Relaxed structures from a DFT study of these cases:
- a 2-atom Ir cluster on α-cristobalite SiO2(101) with 2.4 OSiMe3 and 2.4 OH per nm²
- a single Ir adatom on α-cristobalite SiO2(101) with 2.4 OSiMe3 and 2.4 OH per nm²
- a 3-atom Ir cluster on α-cristobalite SiO2(101) with 2.4 OSiMe3 and 2.4 OH per nm²
- a 4-atom Ir cluster on α-cristobalite SiO2(101) with 2.4 OSiMe3 and 2.4 OH per nm²
- a 5-atom Ir cluster on α-cristobalite SiO2(101) with 2.4 OSiMe3 and 2.4 OH per nm²
- a 6-atom Ir cluster on α-cristobalite SiO2(101) with 2.4 OSiMe3 and 2.4 OH per nm²

They can include metastable forms and reference structures, such as a clean host or a free molecule. Learned potentials proposed many of the starting structures, and made any amorphous part.

A slab (C12H48IrO64Si36, net moment 1 μB), relaxed in r2SCAN+rVV10 with the first 40 atoms held:
161
Lattice="12.8567 0 0 -2.0524 12.6918 0 0 0 30.6" pbc="T T F"
H 7.08 2.814 2
H 3.353 5.987 2
H -0.375 9.16 2
H 8.755 12.333 2
H 1.73 0.184 2.474
H 10.859 3.357 2.474
H 7.132 6.53 2.474
H 3.405 9.703 2.474
O 5.86 1.102 3.332
O 2.133 4.275 3.332
O 11.262 7.448 3.332
O 7.535 10.621 3.332
Si 6.589 2.542 3.355
Si 2.862 5.715 3.355
Si -0.866 8.888 3.355
Si 8.264 12.061 3.355
Si 2.254 0.294 3.843
O 9.266 0.518 3.774
Si 11.383 3.467 3.843
O 5.539 3.691 3.774
Si 7.656 6.64 3.843
O 1.812 6.864 3.774
Si 3.929 9.813 3.843
O 10.942 10.037 3.774
O 0 2.816 3.898
O 9.129 5.989 3.898
O 5.402 9.162 3.898
O 1.675 12.335 3.898
Si 5.232 0.017 4.345
O 2.383 1.84 4.29
Si 1.505 3.19 4.345
O 11.512 5.013 4.29
Si 10.634 6.363 4.345
O 7.785 8.186 4.29
Si 6.907 9.536 4.345
O 4.058 11.358 4.29
O 7.806 2.577 4.414
O 4.078 5.75 4.414
O 0.351 8.923 4.414
O 9.48 12.096 4.414
Si 9.102 1.721 4.839
Si 5.375 4.89 4.847
Si 1.651 8.073 4.833
O 10.409 2.671 4.866
O 6.681 5.841 4.866
O 2.958 9.019 4.864
Si 10.776 11.236 4.852
O -0.774 12.19 4.864
O 5.296 0.631 5.84
O 10.673 6.991 5.834
O 6.983 10.134 5.841
O 1.489 3.807 5.853
O 8.878 1.13 6.32
O 5.159 4.279 6.325
O 1.439 7.499 6.318
O 10.572 10.652 6.344
O 9.529 5.116 7.247
O 2.062 11.446 7.219
Si 4.814 0.211 7.321
O 0.413 1.931 7.311
Si 10.203 6.583 7.322
O 5.845 8.261 7.281
Si 6.495 9.735 7.326
Si 1.076 3.404 7.366
O 11.048 0.575 7.715
O 7.333 3.735 7.738
O 3.613 6.967 7.736
Si 9.559 1.189 7.778
O 3.718 1.272 7.845
Si 5.836 4.337 7.791
Si 2.124 7.572 7.772
O -0.148 10.107 7.802
Si -1.648 10.701 7.83
O 5.394 10.821 7.779
O 9.114 7.64 7.868
O -0.008 4.418 8.024
Si 12.515 0.905 8.31
O 9.671 2.709 8.331
O 2.368 3.453 8.332
Si 8.82 4.082 8.273
O 5.928 5.858 8.323
O 11.466 6.611 8.326
Si 5.099 7.25 8.307
Si 1.353 10.461 8.293
O 6.042 0.227 8.37
O 2.184 9.078 8.366
O 7.721 9.799 8.373
O -1.556 12.22 8.389
O 1.231 6.655 8.739
O 8.65 0.317 8.777
Si 3.605 2.544 8.837
O 4.95 3.44 8.801
O 10.302 9.814 8.823
Si 5.29 12.057 8.807
Si -0.118 5.788 8.882
Si 8.967 8.902 8.878
O 12.446 1.496 9.82
O 8.822 4.676 9.782
O 5.126 7.813 9.809
O 1.376 11.143 9.771
H 12.033 2.356 9.943
H 8.433 5.544 9.927
H 0.95 12.004 9.856
H -0.138 8.619 10.205
O 3.347 1.99 10.325
H 4.419 8.289 10.286
O 5.163 11.485 10.301
O 8.72 8.35 10.358
O -0.276 5.543 10.474
H 2.271 7.415 10.9
H 11.165 8.28 10.949
H 5.675 1.384 11.02
H 7.404 1.73 11.09
C -0.619 8.306 11.135
H 1.013 3.813 11.374
H 4.134 4.745 11.372
C 6.579 1.231 11.61
Si 0.067 6.668 11.666
H 6.23 9.388 11.657
C 1.916 6.93 11.831
H 2.749 11.183 11.795
Si 4.965 12.129 11.804
Si 3.105 2.55 11.874
H -0.409 9.081 11.875
H 0.684 2.184 11.965
H 2.525 6.045 12.009
H 9.608 6.048 11.975
Si 8.377 8.217 11.973
C 1.335 3.052 12.086
H 5.311 3.667 12.097
C 4.269 3.983 12.146
H 5.965 7.708 12.071
H 7.874 5.805 12.16
H 7.335 12.56 12.216
C 6.585 8.577 12.293
Ir 2.949 8.918 12.274
C 8.71 6.447 12.448
H 4.225 10.026 12.488
H 9.471 10.392 12.453
C 3.581 11.051 12.505
H 6.46 1.728 12.574
H 2.825 0.262 12.741
H 2 7.557 12.84
C 6.542 12.068 12.788
C 9.438 9.412 12.936
C 3.403 1.137 13.049
H 6.881 11.067 13.043
H 4.446 0.84 13.126
H 1.188 3.443 13.096
H 4.102 4.459 13.116
H 10.464 9.064 13.052
H 11.231 5.707 13.226
C -0.591 6.041 13.284
H 6.424 8.849 13.339
H 8.827 6.354 13.531
H 3.278 11.311 13.519
H 0.008 5.205 13.648
H 6.416 12.631 13.717
H 9.019 9.55 13.936
H 3.059 1.416 14.049
H -0.534 6.838 14.031

A slab (C12H48IrO64Si36, net moment 1 μB), relaxed in r2SCAN+rVV10 with the first 40 atoms held:
161
Lattice="12.8567 0 0 -2.0524 12.6918 0 0 0 30.6" pbc="T T F"
H 7.08 2.814 2
H 3.353 5.987 2
H -0.375 9.16 2
H 8.755 12.333 2
H 1.73 0.184 2.474
H 10.859 3.357 2.474
H 7.132 6.53 2.474
H 3.405 9.703 2.474
O 5.86 1.102 3.332
O 2.133 4.275 3.332
O 11.262 7.448 3.332
O 7.535 10.621 3.332
Si 6.589 2.542 3.355
Si 2.862 5.715 3.355
Si -0.866 8.888 3.355
Si 8.264 12.061 3.355
Si 2.254 0.294 3.843
O 9.266 0.518 3.774
Si 11.383 3.467 3.843
O 5.539 3.691 3.774
Si 7.656 6.64 3.843
O 1.812 6.864 3.774
Si 3.929 9.813 3.843
O 10.942 10.037 3.774
O 0 2.816 3.898
O 9.129 5.989 3.898
O 5.402 9.162 3.898
O 1.675 12.335 3.898
Si 5.232 0.017 4.345
O 2.383 1.84 4.29
Si 1.505 3.19 4.345
O 11.512 5.013 4.29
Si 10.634 6.363 4.345
O 7.785 8.186 4.29
Si 6.907 9.536 4.345
O 4.058 11.358 4.29
O 7.806 2.577 4.414
O 4.078 5.75 4.414
O 0.351 8.923 4.414
O 9.48 12.096 4.414
Si 9.103 1.723 4.829
Si 1.645 8.068 4.841
O 10.411 2.668 4.866
Si 5.38 4.891 4.852
O 6.679 5.851 4.864
O 2.957 9.013 4.867
Si 10.778 11.234 4.856
O -0.774 12.19 4.866
O 5.276 0.633 5.835
O 1.544 3.802 5.846
O 10.71 7.024 5.816
O 6.907 10.144 5.857
O 8.866 1.11 6.296
O 5.232 4.291 6.344
O 1.4 7.491 6.325
O 10.587 10.642 6.348
O 9.627 5.069 7.105
Si 4.844 0.182 7.319
O 0.517 1.865 7.274
Si 1.135 3.356 7.345
Si 10.259 6.549 7.291
O 5.835 8.243 7.292
O 2.148 11.392 7.257
Si 6.498 9.715 7.363
O 11.106 0.568 7.594
O 3.596 6.921 7.643
Si 9.618 1.172 7.716
O 7.409 3.807 7.838
Si 5.885 4.333 7.827
Si 2.101 7.511 7.774
O 9.147 7.574 7.849
O -0.107 10.108 7.788
Si -1.623 10.664 7.833
O 3.727 1.2 7.883
O 0.02 4.359 7.947
O 5.419 10.737 8.016
Si 8.954 4.115 8.229
O 6.127 0.26 8.292
Si 12.548 0.879 8.261
O 9.722 2.684 8.271
O 2.417 3.419 8.327
O 11.527 6.572 8.289
Si 5.048 7.226 8.276
O 7.778 9.743 8.341
Si 1.392 10.415 8.313
O 5.87 5.846 8.407
O 2.194 9.01 8.389
O -1.569 12.174 8.42
O 8.753 0.274 8.73
Si 3.644 2.5 8.841
O 5.008 3.364 8.772
O 1.256 6.577 8.771
O 10.352 9.73 8.812
Si -0.098 5.696 8.856
Si 9.008 8.829 8.856
Si 5.333 12.116 8.86
O 9.185 4.904 9.613
O 12.408 1.519 9.745
H 12.055 2.412 9.816
O 4.935 7.829 9.783
O 1.431 11.047 9.807
H 4.415 8.631 9.889
H 1.115 11.947 9.933
O 3.403 1.976 10.345
H 7.57 2.154 10.322
H 8.722 4.527 10.425
O -0.303 5.274 10.391
O 8.736 8.313 10.352
O 5.141 11.877 10.444
H 6.74 6.133 10.711
H -0.135 8.296 10.732
H 10.994 7.979 10.899
H 3.328 5.022 10.977
H 6.231 9.715 11.029
H 5.965 1.877 11.067
C 7.04 1.91 11.249
H 9.923 1.119 11.303
H 4.892 4.311 11.395
C -0.901 7.882 11.396
H 7.952 12.063 11.443
H 0.745 3.326 11.469
Si 7.664 0.175 11.697
C 3.842 4.4 11.716
C 7.06 6.34 11.737
Si 7.914 8.036 11.75
C 9.52 0.262 11.848
Si 3.112 2.69 11.824
Ir 7.273 4.052 11.824
Si -0.457 6.126 11.817
H 0.897 1.65 11.994
C 6.619 9.346 11.976
C 1.285 2.66 12.144
H 1.933 6.682 12.144
H 7.917 5.671 12.188
H 7.351 2.434 12.325
H 10.187 5.099 12.31
H -0.917 8.507 12.292
H 6.193 6.428 12.393
H 7.06 10.191 12.509
H 5.774 8.982 12.565
H 3.837 4.929 12.67
C 1.155 6.205 12.743
C 11.16 5.153 12.806
H 9.818 0.363 12.894
H 11.527 4.127 12.9
H 3.672 0.617 13.036
C 3.943 1.671 13.139
H 5.029 1.752 13.123
H 1.518 5.231 13.064
H 3.746 12.03 13.08
H 1.066 2.96 13.172
H 9.848 7.364 13.176
C 9.077 8.132 13.193
H 9.567 9.107 13.226
C 4.807 12.221 13.239
H 1.008 6.817 13.638
H 5.273 11.287 13.555
H 11.013 5.54 13.816
H 6.956 0.245 14.058
H 3.606 2.001 14.125
H 8.505 8.013 14.119

A slab (C12H48IrO64Si36, net moment 1 μB), relaxed in r2SCAN+rVV10 with the first 40 atoms held:
161
Lattice="12.8567 0 0 -2.0524 12.6918 0 0 0 30.6" pbc="T T F"
H 7.08 2.814 2
H 3.353 5.987 2
H -0.375 9.16 2
H 8.755 12.333 2
H 1.73 0.184 2.474
H 10.859 3.357 2.474
H 7.132 6.53 2.474
H 3.405 9.703 2.474
O 5.86 1.102 3.332
O 2.133 4.275 3.332
O 11.262 7.448 3.332
O 7.535 10.621 3.332
Si 6.589 2.542 3.355
Si 2.862 5.715 3.355
Si -0.866 8.888 3.355
Si 8.264 12.061 3.355
Si 2.254 0.294 3.843
O 9.266 0.518 3.774
Si 11.383 3.467 3.843
O 5.539 3.691 3.774
Si 7.656 6.64 3.843
O 1.812 6.864 3.774
Si 3.929 9.813 3.843
O 10.942 10.037 3.774
O 0 2.816 3.898
O 9.129 5.989 3.898
O 5.402 9.162 3.898
O 1.675 12.335 3.898
Si 5.232 0.017 4.345
O 2.383 1.84 4.29
Si 1.505 3.19 4.345
O 11.512 5.013 4.29
Si 10.634 6.363 4.345
O 7.785 8.186 4.29
Si 6.907 9.536 4.345
O 4.058 11.358 4.29
O 7.806 2.577 4.414
O 4.078 5.75 4.414
O 0.351 8.923 4.414
O 9.48 12.096 4.414
Si 9.102 1.721 4.832
Si 1.648 8.068 4.838
Si 10.78 11.236 4.847
O 10.41 2.669 4.868
Si 5.379 4.891 4.857
O 6.681 5.848 4.863
O 2.955 9.018 4.866
O -0.776 12.196 4.866
O 5.257 0.637 5.836
O 1.534 3.8 5.848
O 10.693 6.983 5.834
O 6.917 10.171 5.836
O 8.859 1.105 6.297
O 1.419 7.48 6.317
O 10.599 10.628 6.33
O 5.218 4.314 6.358
Si 4.75 0.314 7.334
O 0.326 2.028 7.335
Si 1.022 3.485 7.348
O 9.438 5.195 7.272
Si 10.139 6.651 7.31
O 5.704 8.37 7.283
Si 6.412 9.821 7.33
O 1.972 11.563 7.328
O 11.011 0.555 7.725
Si 9.54 1.223 7.749
O 9.076 7.786 7.725
O 3.695 1.444 7.797
O -0.049 4.601 7.812
O 3.544 6.934 7.782
Si 2.076 7.599 7.784
Si -1.645 10.736 7.823
Si 5.81 4.437 7.864
O -0.159 10.115 7.902
O 5.331 10.904 7.856
O 7.293 3.807 7.959
O 9.676 2.759 8.219
Si 12.479 0.934 8.281
Si 8.827 4.134 8.333
Si 5.023 7.326 8.318
O 2.232 9.131 8.272
O -1.54 12.28 8.296
O 6.003 0.364 8.352
O 2.243 3.526 8.407
O 5.896 5.973 8.352
O 11.343 6.677 8.391
O 7.652 9.875 8.361
Si 1.348 10.486 8.366
O 8.62 0.397 8.777
O 4.839 3.605 8.848
Si -0.197 5.848 8.831
O 1.111 6.795 8.793
Si 8.925 8.98 8.804
O 10.244 9.921 8.821
Si 5.224 12.187 8.836
Si 3.535 2.658 8.85
O 12.393 1.576 9.772
O 8.89 4.709 9.849
O 4.985 7.932 9.823
H 4.604 8.806 9.95
O 1.475 10.992 9.892
H 9.746 4.968 10.204
O 3.339 2.082 10.337
O 8.703 8.366 10.261
H 11.815 1.158 10.414
O -0.376 5.364 10.363
H 0.847 11.576 10.351
O 5.06 11.752 10.38
H 7.632 2.197 10.514
H 5.925 1.913 10.84
H 2.73 6.319 11.057
H 0.786 8.336 11.055
H 2.385 4.603 11.204
H 9.759 0.007 11.257
C 6.929 1.807 11.252
H 0.612 2.903 11.343
H -0.891 8.087 11.542
H 6.44 9.884 11.647
Si 7.353 0.052 11.705
C 2.2 5.577 11.659
Si 0.377 5.974 11.727
H 9.441 11.011 11.655
C 0.143 7.816 11.767
Si 2.834 1.812 11.867
Si 8.595 8.695 11.872
H 10.765 9.89 11.939
H 7.002 2.455 12.13
H 6.203 8.213 12.146
C 9.163 0.017 12.174
C 1.068 2.399 12.193
C 9.741 10.131 12.23
C 6.83 9.095 12.294
H 0.353 1.563 12.437
H 10.117 6.835 12.366
H 1.353 10.562 12.368
Ir -0.316 12.663 12.443
H 8.436 6.332 12.521
H 9.424 0.916 12.739
H 4.453 3.499 12.658
H 2.648 5.575 12.656
C 9.137 7.142 12.735
H 0.376 8.198 12.764
H 7.391 11.84 12.769
H 3.163 12.138 12.76
C 4.074 2.548 13.038
H 11.915 4.254 12.959
C 0.616 11.013 13.032
C 4.214 12.067 13.049
H 1.062 3.019 13.088
H 4.923 1.883 13.191
C -0.482 5.212 13.204
H 4.437 11.013 13.23
H 6.729 9.421 13.333
H -0.146 10.272 13.303
H 9.741 10.408 13.288
H 11.59 5.869 13.581
H 9.205 7.261 13.818
H 3.598 2.714 14.007
H 0.221 5.046 14.025
H 1.13 11.34 13.952
H 4.347 12.607 13.99

A slab (C12H48IrO64Si36, net moment 1 μB), relaxed in PBEsol with the first 40 atoms held:
161
Lattice="12.8567 0 0 -2.0524 12.6918 0 0 0 30.6" pbc="T T F"
H 7.08 2.814 2
H 3.353 5.987 2
H -0.375 9.16 2
H 8.755 12.333 2
H 1.73 0.184 2.474
H 10.859 3.357 2.474
H 7.132 6.53 2.474
H 3.405 9.703 2.474
O 5.86 1.102 3.332
O 2.133 4.275 3.332
O 11.262 7.448 3.332
O 7.535 10.621 3.332
Si 6.589 2.542 3.355
Si 2.862 5.715 3.355
Si -0.866 8.888 3.355
Si 8.264 12.061 3.355
Si 2.254 0.294 3.843
O 9.266 0.518 3.774
Si 11.383 3.467 3.843
O 5.539 3.691 3.774
Si 7.656 6.64 3.843
O 1.812 6.864 3.774
Si 3.929 9.813 3.843
O 10.942 10.037 3.774
O 0 2.816 3.898
O 9.129 5.989 3.898
O 5.402 9.162 3.898
O 1.675 12.335 3.898
Si 5.232 0.017 4.345
O 2.383 1.84 4.29
Si 1.505 3.19 4.345
O 11.512 5.013 4.29
Si 10.634 6.363 4.345
O 7.785 8.186 4.29
Si 6.907 9.536 4.345
O 4.058 11.358 4.29
O 7.806 2.577 4.414
O 4.078 5.75 4.414
O 0.351 8.923 4.414
O 9.48 12.096 4.414
Si 9.105 1.722 4.838
O 10.418 2.667 4.884
Si 5.382 4.89 4.866
O 6.685 5.852 4.881
Si 1.648 8.068 4.853
O 2.963 9.015 4.883
Si 10.78 11.232 4.869
O -0.768 12.191 4.882
O 10.705 7.021 5.827
O 5.288 0.621 5.852
O 1.536 3.792 5.861
O 6.914 10.142 5.868
O 8.844 1.105 6.307
O 1.398 7.5 6.347
O 5.225 4.298 6.37
O 10.583 10.645 6.371
O 9.586 5.075 7.123
Si 4.839 0.201 7.349
O 0.496 1.872 7.323
Si 10.233 6.554 7.308
O 5.798 8.259 7.301
O 2.114 11.417 7.297
Si 1.118 3.369 7.372
Si 6.485 9.726 7.381
O 11.089 0.546 7.595
Si 9.607 1.179 7.727
O 3.578 6.913 7.704
Si 2.087 7.53 7.812
O -0.125 10.102 7.847
O 3.73 1.25 7.887
O 7.388 3.784 7.885
Si 5.872 4.352 7.865
O 9.113 7.585 7.857
Si -1.645 10.666 7.874
O -0.003 4.383 7.963
O 5.408 10.767 8.025
Si 12.515 0.88 8.302
O 9.739 2.695 8.279
Si 8.938 4.115 8.266
O 11.489 6.588 8.329
Si 5.04 7.245 8.319
O 6.104 0.273 8.362
O 2.393 3.45 8.372
O 5.886 5.872 8.443
O 2.199 9.033 8.434
O 7.747 9.746 8.395
Si 1.376 10.435 8.368
O -1.588 12.178 8.476
O 8.742 0.309 8.777
O 4.981 3.418 8.846
O 1.222 6.615 8.819
Si 3.626 2.527 8.886
Si -0.127 5.713 8.894
Si 8.981 8.818 8.901
O 10.326 9.732 8.86
Si 5.33 12.129 8.909
O 9.18 4.887 9.661
O 12.324 1.508 9.794
H 11.978 2.417 9.841
O 4.952 7.854 9.832
H 4.434 8.671 9.93
O 1.42 11.061 9.873
H 1.137 11.986 9.978
O 3.374 1.957 10.376
O -0.328 5.28 10.436
O 8.721 8.277 10.4
H 7.638 2.097 10.463
H 8.764 4.466 10.498
O 5.174 11.856 10.502
H -0.101 8.364 10.834
H 6.632 6.048 10.887
H 11.022 7.998 11.022
H 10.083 0.556 11.118
H 6.316 9.748 11.198
H 6.05 1.84 11.304
C 7.145 1.868 11.43
H 0.8 3.395 11.549
C -0.85 7.907 11.503
H 3.681 4.804 11.611
Si 7.731 0.095 11.801
Si 7.932 7.944 11.818
Ir 7.398 3.98 11.945
Si -0.357 6.151 11.872
C 7.136 6.212 11.857
H 2.075 6.644 11.922
C 9.581 0.106 11.988
H 0.696 1.668 11.954
Si 3.052 2.417 11.954
H 5.083 3.838 12.146
H 8.122 5.573 12.116
C 6.572 9.185 12.106
H 7.928 11.78 12.116
C 1.221 2.606 12.191
C 3.986 3.992 12.289
H -0.863 8.505 12.428
H 7.54 2.376 12.507
H 5.654 8.7 12.471
H 10.348 5.058 12.564
C 1.345 6.22 12.63
H 6.398 6.287 12.672
H 3.225 0.072 12.766
H 9.859 0.694 12.879
H 6.906 9.903 12.871
H 4.75 0.953 13.045
H 1.707 5.234 12.953
C 11.357 5.194 12.992
C 3.655 1.044 13.057
H 11.777 4.186 13.15
H 3.79 11.841 13.106
H 1.009 2.867 13.243
H 9.92 7.314 13.207
C 9.125 8.07 13.24
H 3.845 4.342 13.325
H 9.595 9.066 13.27
C 4.84 12.094 13.312
H 1.317 6.878 13.514
H 5.346 11.176 13.645
H 11.254 5.667 13.982
H 6.917 0.123 14.145
H 3.351 1.245 14.098
H 8.563 7.933 14.179

A slab (C12H48IrO64Si36, net moment 1 μB), relaxed in rev-vdW-DF2 with the first 40 atoms held:
161
Lattice="12.8567 0 0 -2.0524 12.6918 0 0 0 30.6" pbc="T T F"
H 7.08 2.814 2
H 3.353 5.987 2
H -0.375 9.16 2
H 8.755 12.333 2
H 1.73 0.184 2.474
H 10.859 3.357 2.474
H 7.132 6.53 2.474
H 3.405 9.703 2.474
O 5.86 1.102 3.332
O 2.133 4.275 3.332
O 11.262 7.448 3.332
O 7.535 10.621 3.332
Si 6.589 2.542 3.355
Si 2.862 5.715 3.355
Si -0.866 8.888 3.355
Si 8.264 12.061 3.355
Si 2.254 0.294 3.843
O 9.266 0.518 3.774
Si 11.383 3.467 3.843
O 5.539 3.691 3.774
Si 7.656 6.64 3.843
O 1.812 6.864 3.774
Si 3.929 9.813 3.843
O 10.942 10.037 3.774
O 0 2.816 3.898
O 9.129 5.989 3.898
O 5.402 9.162 3.898
O 1.675 12.335 3.898
Si 5.232 0.017 4.345
O 2.383 1.84 4.29
Si 1.505 3.19 4.345
O 11.512 5.013 4.29
Si 10.634 6.363 4.345
O 7.785 8.186 4.29
Si 6.907 9.536 4.345
O 4.058 11.358 4.29
O 7.806 2.577 4.414
O 4.078 5.75 4.414
O 0.351 8.923 4.414
O 9.48 12.096 4.414
Si 9.103 1.719 4.847
O 10.42 2.666 4.893
Si 5.381 4.887 4.872
O 6.687 5.851 4.891
Si 1.646 8.065 4.858
O 2.965 9.014 4.894
Si 10.779 11.229 4.875
O -0.766 12.191 4.892
O 5.277 0.639 5.846
O 10.701 7.027 5.829
O 1.537 3.81 5.859
O 6.911 10.15 5.869
O 8.841 1.093 6.316
O 1.383 7.481 6.348
O 5.219 4.277 6.372
O 10.58 10.626 6.374
O 9.582 5.082 7.143
Si 4.81 0.208 7.337
O 0.466 1.881 7.288
Si 10.222 6.572 7.314
O 5.801 8.252 7.306
O 2.106 11.409 7.282
Si 1.093 3.38 7.364
Si 6.465 9.734 7.38
O 11.083 0.509 7.619
Si 9.601 1.157 7.744
O 3.582 6.875 7.677
Si 2.092 7.505 7.806
O 3.678 1.242 7.869
O 7.39 3.751 7.89
Si 5.871 4.325 7.869
O 9.094 7.608 7.853
O -0.121 10.065 7.851
Si -1.635 10.656 7.875
O -0.035 4.395 7.952
O 5.364 10.769 8.001
Si 12.524 0.872 8.291
O 9.753 2.68 8.287
Si 8.941 4.1 8.276
O 11.478 6.616 8.343
Si 5.038 7.221 8.311
O 6.076 0.3 8.352
O 2.359 3.454 8.385
O 5.899 5.852 8.442
O 2.226 9.016 8.417
O 7.722 9.775 8.407
Si 1.387 10.414 8.361
O -1.547 12.182 8.45
O 8.717 0.296 8.79
O 4.965 3.39 8.84
O 1.226 6.603 8.828
Si 3.593 2.515 8.881
Si -0.141 5.72 8.899
Si 8.961 8.842 8.904
O 10.314 9.752 8.873
Si 5.288 12.129 8.897
O 9.17 4.871 9.681
O 12.361 1.512 9.784
H 11.946 2.39 9.844
O 4.913 7.827 9.829
H 4.346 8.611 9.931
O 1.439 11.038 9.87
H 1.115 11.946 10.004
O 3.344 1.942 10.378
H 7.516 2.126 10.431
O -0.34 5.287 10.445
O 8.7 8.291 10.402
H 8.711 4.478 10.5
O 5.1 11.845 10.486
H -0.117 8.36 10.798
H 6.648 6.114 10.864
H 10.997 8.036 10.939
H 3.392 4.979 11.141
H 6.215 9.738 11.097
H 5.902 1.856 11.192
H 9.876 1.03 11.377
C 6.987 1.874 11.366
H 0.678 3.338 11.482
C -0.897 7.935 11.452
H 4.908 4.179 11.628
H 7.907 11.976 11.669
Si 7.6 0.118 11.784
Si 7.888 8.028 11.825
Si 3.026 2.615 11.89
C 3.835 4.3 11.887
Si -0.452 6.171 11.874
C 7.061 6.309 11.867
C 9.459 0.212 11.982
H 0.754 1.654 12.043
Ir 7.278 4.013 11.954
C 6.547 9.304 12.047
H 1.976 6.683 12.123
C 1.187 2.656 12.176
H 7.971 5.643 12.229
H 10.192 5.146 12.448
H -0.925 8.554 12.361
H 7.31 2.38 12.457
H 5.665 8.878 12.549
H 6.252 6.392 12.607
H 6.935 10.117 12.677
C 1.189 6.264 12.768
H 3.789 4.79 12.87
C 11.185 5.213 12.918
H 9.725 0.405 13.034
H 3.49 0.453 13.029
H 11.553 4.181 13.035
H 3.634 11.899 13.069
C 3.777 1.504 13.193
H 4.871 1.562 13.235
H 0.977 2.986 13.206
H 1.533 5.298 13.155
H 9.852 7.439 13.284
C 9.059 8.194 13.269
H 9.528 9.191 13.271
C 4.687 12.121 13.29
H 1.069 6.946 13.626
H 5.164 11.191 13.627
H 11.067 5.637 13.927
H 6.772 0.148 14.124
H 3.393 1.799 14.182
H 8.478 8.095 14.2

A slab (C12H48Ir2O64Si36, net moment 4 μB), relaxed in r2SCAN+rVV10 with the first 40 atoms held:
162
Lattice="12.8567 0 0 -2.0524 12.6918 0 0 0 30.6" pbc="T T F"
H 7.08 2.814 2
H 3.353 5.987 2
H -0.375 9.16 2
H 8.755 12.333 2
H 1.73 0.184 2.474
H 10.859 3.357 2.474
H 7.132 6.53 2.474
H 3.405 9.703 2.474
O 5.86 1.102 3.332
O 2.133 4.275 3.332
O 11.262 7.448 3.332
O 7.535 10.621 3.332
Si 6.589 2.542 3.355
Si 2.862 5.715 3.355
Si -0.866 8.888 3.355
Si 8.264 12.061 3.355
Si 2.254 0.294 3.843
O 9.266 0.518 3.774
Si 11.383 3.467 3.843
O 5.539 3.691 3.774
Si 7.656 6.64 3.843
O 1.812 6.864 3.774
Si 3.929 9.813 3.843
O 10.942 10.037 3.774
O 0 2.816 3.898
O 9.129 5.989 3.898
O 5.402 9.162 3.898
O 1.675 12.335 3.898
Si 5.232 0.017 4.345
O 2.383 1.84 4.29
Si 1.505 3.19 4.345
O 11.512 5.013 4.29
Si 10.634 6.363 4.345
O 7.785 8.186 4.29
Si 6.907 9.536 4.345
O 4.058 11.358 4.29
O 7.806 2.577 4.414
O 4.078 5.75 4.414
O 0.351 8.923 4.414
O 9.48 12.096 4.414
Si 9.102 1.724 4.831
Si 5.377 4.892 4.849
Si 1.647 8.067 4.841
O 10.412 2.669 4.868
O 6.682 5.846 4.866
O 2.956 9.014 4.866
Si 10.78 11.233 4.851
O -0.778 12.196 4.867
O 5.26 0.627 5.839
O 1.55 3.826 5.834
O 10.679 6.995 5.833
O 6.934 10.15 5.85
O 8.862 1.128 6.304
O 5.192 4.302 6.34
O 1.415 7.472 6.321
O 10.601 10.616 6.332
O 9.527 5.119 7.224
Si 4.787 0.253 7.341
O 0.397 1.984 7.264
Si 1.088 3.448 7.33
Si 10.188 6.593 7.317
O 5.75 8.3 7.257
Si 6.446 9.758 7.343
O 2.057 11.48 7.31
O 11.05 0.583 7.668
Si 9.56 1.2 7.75
O 3.57 6.9 7.729
O 3.713 1.351 7.833
O 7.335 3.78 7.828
Si 5.833 4.375 7.823
Si 2.097 7.559 7.78
O 9.083 7.643 7.84
Si -1.631 10.678 7.826
O -0.016 4.499 7.865
O -0.135 10.084 7.872
O 5.365 10.822 7.902
Si 12.526 0.909 8.209
O 6.061 0.315 8.331
O 9.699 2.718 8.289
Si 8.853 4.097 8.284
O 11.431 6.639 8.349
Si 5.045 7.265 8.282
O 2.233 9.076 8.31
O -1.542 12.238 8.285
O 2.323 3.487 8.359
O 5.916 5.905 8.356
O 7.677 9.767 8.388
Si 1.37 10.456 8.365
O 8.674 0.326 8.754
O 4.916 3.508 8.82
Si -0.144 5.785 8.838
O 1.177 6.71 8.799
O 10.277 9.807 8.793
Si 5.266 12.136 8.848
Si 3.582 2.59 8.861
Si 8.947 8.89 8.87
O 12.478 1.489 9.76
O 8.97 4.677 9.792
O 5.006 7.862 9.792
O 1.441 11.108 9.832
H 12.147 2.377 9.946
H 4.577 8.712 9.933
H 8.396 5.405 10.051
O 3.334 2.071 10.351
O -0.331 5.29 10.362
O 8.754 8.327 10.36
H 0.666 11.046 10.444
O 5.112 11.745 10.398
H 7.523 2.219 10.629
H -0.132 8.353 10.847
H 6.642 6.099 10.909
H 5.87 1.72 10.993
H 10.99 7.927 11.034
H 6.368 9.858 11.112
H 9.796 0.766 11.221
Ir -1.839 12.503 11.25
C 6.892 1.727 11.374
H 3.835 4.932 11.402
H 0.861 3.478 11.478
C -0.879 7.866 11.49
Si 7.513 0.005 11.731
H 2.057 6.754 11.721
Ir -1.184 10.428 11.748
Si -0.31 6.109 11.807
C 7.23 6.329 11.802
Si 7.944 8.054 11.787
Si 3.154 2.591 11.914
H 5.21 3.941 11.873
C 9.357 0.132 11.996
H 7.975 5.547 11.968
C 6.597 9.306 12.022
H 7.835 11.871 11.97
C 4.161 4.151 12.093
C 1.341 2.863 12.24
H 0.85 1.876 12.264
H 6.918 2.343 12.277
H 5.676 8.825 12.36
H 10.398 5.13 12.49
C 1.408 6.311 12.481
H -0.887 8.337 12.492
H 6.531 6.27 12.64
H 3.271 0.306 12.781
H 1.868 5.389 12.823
H 6.899 10.027 12.781
C 11.396 5.182 12.931
H 3.544 11.702 12.913
H 9.566 0.602 12.962
H 4.799 1.15 13.095
C 3.718 1.261 13.073
H 11.748 4.157 13.068
H 4.106 4.558 13.106
H 1.178 3.319 13.219
C 9.12 8.216 13.219
H 9.627 9.188 13.206
C 4.582 11.917 13.173
H 1.377 7.006 13.326
H 9.875 7.432 13.253
H 5.052 10.982 13.473
H 11.317 5.644 13.917
H 4.58 12.583 14.04
H 3.38 1.485 14.088
H 8.539 8.154 14.144
